Relaxed surfaces of YCrB4 (Pbam)

Miller indices refer to the conventional cell with roughly a = 5.9 Å, b = 11.4 Å, c = 3.4 Å. A slab's termination, or an adsorbate's site, needn't be the most stable one. Unless it was free, the lattice is the bulk crystal's, which may come from another functional.

A (101) slab (64 B, 16 Cr and 16 Y atoms), relaxed in PBEsol:
96
Lattice="6.8085 0 0 0 11.4008 0 0 0 26.9349" pbc="T T F"
B 6.017 7.785 7.936
Cr 2.929 0.91 8.046
Y 3.169 4.041 7.965
B 6.339 6.152 8.115
B 1.063 10.473 8.14
B 0.277 9.05 8.248
B 0.599 3.67 8.645
Y 4.54 9.674 8.625
B 0.926 5.302 8.671
B 1.03 0.567 8.831
Cr 4.499 6.673 8.798
B 1.501 2.24 8.997
B 1.805 9.179 9.176
Y 5.731 1.785 9.354
B 2.421 6.093 9.366
Cr 5.756 4.767 9.487
B 2.216 10.834 9.461
B 2.841 7.825 9.627
B 3.124 2.12 9.874
B 3.543 0.361 10.1
B 3.67 5.163 10.17
Y 0.291 7.39 10.193
Cr 0.19 10.46 10.178
B 4.133 3.512 10.418
B 4.396 7.904 10.592
Cr 1.493 0.942 10.88
Y 1.51 3.989 10.946
B 4.836 6.235 10.864
B 4.968 11.031 10.875
B 5.377 9.303 11.161
B 5.69 3.582 11.369
B 6.24 0.542 11.634
B 6.111 5.319 11.604
Cr 2.795 6.623 11.614
Y 2.784 9.679 11.633
B 6.683 2.183 11.925
B 0.138 9.218 12.065
B 0.588 10.874 12.314
Y 4.048 1.716 12.356
Cr 4.042 4.778 12.351
B 0.712 6.07 12.421
B 1.131 7.799 12.648
B 1.442 2.097 12.827
B 1.86 0.374 13.06
Y 5.337 7.425 13.094
Cr 5.343 10.489 13.099
B 1.985 5.169 13.152
B 2.439 3.516 13.407
B 2.693 7.884 13.528
Cr 6.598 0.911 13.837
Y 6.604 3.975 13.842
B 3.148 6.231 13.784
B 3.273 11.026 13.875
B 3.691 9.303 14.108
B 4.001 3.601 14.287
B 4.421 5.33 14.515
B 4.544 0.526 14.621
Cr 1.091 6.622 14.585
Y 1.085 9.684 14.579
B 4.994 2.182 14.871
B 5.258 9.217 15.011
Y 2.349 1.721 15.303
Cr 2.338 4.777 15.321
B 5.83 6.081 15.331
B 5.701 10.858 15.302
B 6.252 7.817 15.567
B 6.564 2.097 15.775
Y 3.623 7.411 15.99
B 0.165 0.369 16.061
B 0.297 5.165 16.071
Cr 3.64 10.458 16.055
B 0.737 3.496 16.343
B 1 7.888 16.518
Y 4.842 4.01 16.743
Cr 4.942 0.94 16.758
B 1.462 6.237 16.766
B 1.59 11.039 16.836
B 2.009 9.279 17.062
B 2.292 3.575 17.308
Cr 6.185 6.633 17.449
B 2.917 0.567 17.475
B 2.711 5.307 17.569
Y 6.211 9.614 17.582
B 3.328 2.22 17.76
B 3.631 9.16 17.939
Cr 0.633 4.727 18.137
B 4.103 10.834 18.104
Y 0.592 1.726 18.311
B 4.207 6.098 18.264
B 4.534 7.731 18.291
B 4.855 2.351 18.687
B 4.069 0.927 18.796
B 5.602 5.248 18.821
Cr 2.203 10.49 18.89
B 5.925 3.615 18.999
Y 1.964 7.359 18.97

A (221) slab (80 B, 20 Cr and 20 Y atoms, net moment 2.4 μB), relaxed in PBEsol with the first 45 atoms held:
120
Lattice="9.0009 0 0 -3.8666 12.2405 0 0 0 25.704" pbc="T T F"
B 5.047 2.595 11.123
B 0.453 2.783 11.08
B -2.013 10.665 11.109
Y 3.714 0.263 11.346
Cr 7.257 3.117 11.277
B 0.111 4.465 11.315
Cr 8.209 1.014 11.633
Y 2.751 3.868 11.563
B 2.487 11.907 11.595
B 6.012 1.348 11.829
B 1.418 1.536 11.787
B 4.612 5.706 11.8
B 5.364 4.071 12.091
B -0.515 8.35 12.058
B 4.079 8.459 12.217
Cr -2.725 8.838 12.299
B -0.832 10.091 12.346
Y -1.75 5.977 12.387
B 0.864 5.469 12.638
Y 1.781 9.584 12.597
Cr 2.757 6.723 12.686
B 4.954 7.101 12.768
B 0.547 7.211 12.927
B 3.669 11.49 12.893
B 2.48 1.784 13.198
B 6.887 1.972 13.155
B 4.421 9.854 13.184
Cr 4.69 2.306 13.352
B 6.545 3.654 13.39
Y -2.719 11.693 13.421
Y 0.184 3.057 13.638
Cr 5.642 0.203 13.708
B -0.08 11.096 13.67
B 3.445 0.537 13.904
B 7.852 0.725 13.862
B 2.045 4.896 13.875
B 5.918 7.539 14.133
B 2.797 3.26 14.166
B 1.512 7.649 14.291
Cr 3.709 8.027 14.374
B 5.602 9.28 14.421
Y 4.684 5.166 14.462
B 7.297 4.659 14.713
Y -0.786 8.773 14.672
Cr 0.189 5.912 14.761
B 0.58 7.105 7.95
B 4.372 9.948 8.102
B 0.147 10.068 8.099
B 1.441 5.764 8.218
Y 3.426 7.603 8.207
B 1.022 8.688 8.445
Cr 2.331 10.387 8.372
Y -2.109 11.254 8.388
B 4.138 11.552 8.441
Cr -1.091 8.3 8.518
B 6.111 7.223 8.664
B 5.648 8.881 8.687
B 3.566 0.836 8.941
B 0.5 11.519 8.975
B 2.805 3.497 9.075
Y 6.299 1.09 9.214
B 7.693 3.472 9.182
Cr 0.744 3.962 9.24
B 2.649 5.192 9.216
Y 5.373 4.682 9.43
B -0.106 0.447 9.491
Cr 1.756 1.793 9.615
B -0.393 2.151 9.666
B 3.899 2.33 9.679
B -1.785 6.5 9.733
B -1.098 4.916 10.049
B 2.049 9.117 9.974
B -2.347 9.296 10.091
Cr -0.116 9.668 10.194
B 1.739 10.932 10.292
Y 0.835 6.803 10.423
B 3.46 6.247 10.539
Cr 5.304 7.524 10.623
Y 4.367 10.388 10.621
B -1.468 7.931 10.67
B 1.095 0.036 10.817
B 3.117 7.991 10.833
B 2.383 6.282 14.883
B -1.992 6.414 15.005
B 1.103 10.681 14.993
B -0.079 0.99 15.247
B 4.312 1.154 15.266
B 1.853 9.049 15.285
Cr 2.121 1.486 15.416
Y 3.702 10.888 15.415
B 3.959 2.837 15.507
Y 6.596 2.256 15.733
B -2.653 10.264 15.731
Cr -0.795 11.626 15.781
B -0.488 4.105 15.938
B -2.98 11.962 15.949
B 1.422 12.157 15.991
B 0.225 2.484 16.202
B 3.341 6.731 16.307
B -1.019 6.852 16.426
Cr 1.115 7.236 16.429
Y 2.091 4.335 16.63
B 3.032 8.498 16.56
B 4.742 3.936 16.696
Cr 6.641 5.097 16.757
Y 5.611 7.936 16.796
B -0.138 5.511 16.87
B 4.513 5.555 16.952
B -0.564 8.33 17.106
B -1.419 9.825 17.052
B 6.51 0.15 17.278
B 1.746 0.347 17.364
Cr 8.621 0.689 17.415
B 1.349 1.983 17.397
B 3.912 9.634 17.629
Y 1.169 10.112 17.64
Cr -3.324 10.835 17.735
Y 3.979 1.43 17.813
B -1.155 11.307 17.891
B 3.63 11.236 17.968

A (120) slab (48 B, 12 Cr and 12 Y atoms, net moment 1.2 μB), relaxed in PBEsol with the first 26 atoms held:
72
Lattice="3.399 0 0 0 16.4069 0 0 0 27.3754" pbc="T T F"
Y 0 3.577 11.527
B 1.7 5.514 11.749
B 1.7 7.213 11.911
Y 0 9.15 12.134
B 1.7 1.694 12.208
Y 0 12.845 12.555
B 1.7 14.891 12.661
B 1.7 0.171 13.034
Cr 0 6.25 12.993
B 1.7 4.741 13.299
B 1.7 10.874 13.269
B 1.7 2.931 13.521
B 1.7 7.643 13.584
Cr 0 1.439 13.727
Cr 0 15.53 14.033
B 1.7 9.326 14.175
B 1.7 14.038 14.239
B 1.7 6.096 14.491
B 1.7 12.228 14.461
B 1.7 0.391 14.726
Cr 0 10.719 14.767
B 1.7 2.078 15.099
Y 0 4.125 15.205
Y 0 7.82 15.626
B 1.7 15.276 15.552
B 1.7 9.756 15.849
B 1.7 2.997 7.814
B 1.7 1.405 7.876
Y 0 4.925 8.078
Y 0 8.621 8.474
B 1.7 13.891 8.459
B 1.7 10.578 8.696
Cr 0 2.032 8.81
B 1.7 12.272 8.829
B 1.7 0.499 9.234
B 1.7 6.664 9.203
B 1.7 3.431 9.48
Cr 0 13.599 9.534
B 1.7 15.167 9.487
Cr 0 11.274 9.854
B 1.7 5.106 10.06
B 1.7 9.758 10.184
B 1.7 1.87 10.405
B 1.7 7.992 10.37
B 1.7 12.546 10.601
Cr 0 6.495 10.661
B 1.7 14.242 11
Y 0 16.303 11.094
B 1.7 11.037 11.461
B 1.7 11.461 16.01
Y 0 13.404 16.229
B 1.7 5.932 16.304
Y 0 0.683 16.64
B 1.7 2.717 16.777
Cr 0 10.492 17.111
B 1.7 4.419 17.167
B 1.7 8.989 17.4
B 1.7 15.092 17.38
B 1.7 7.212 17.585
B 1.7 11.894 17.694
Cr 0 5.692 17.909
Cr 0 3.365 18.234
B 1.7 1.755 18.312
B 1.7 13.602 18.314
B 1.7 0.012 18.48
B 1.7 10.341 18.558
Cr 0 15.034 18.817
B 1.7 4.692 18.935
B 1.7 6.393 19.079
B 1.7 3.066 19.304
Y 0 8.344 19.292
Y 0 12.08 19.571
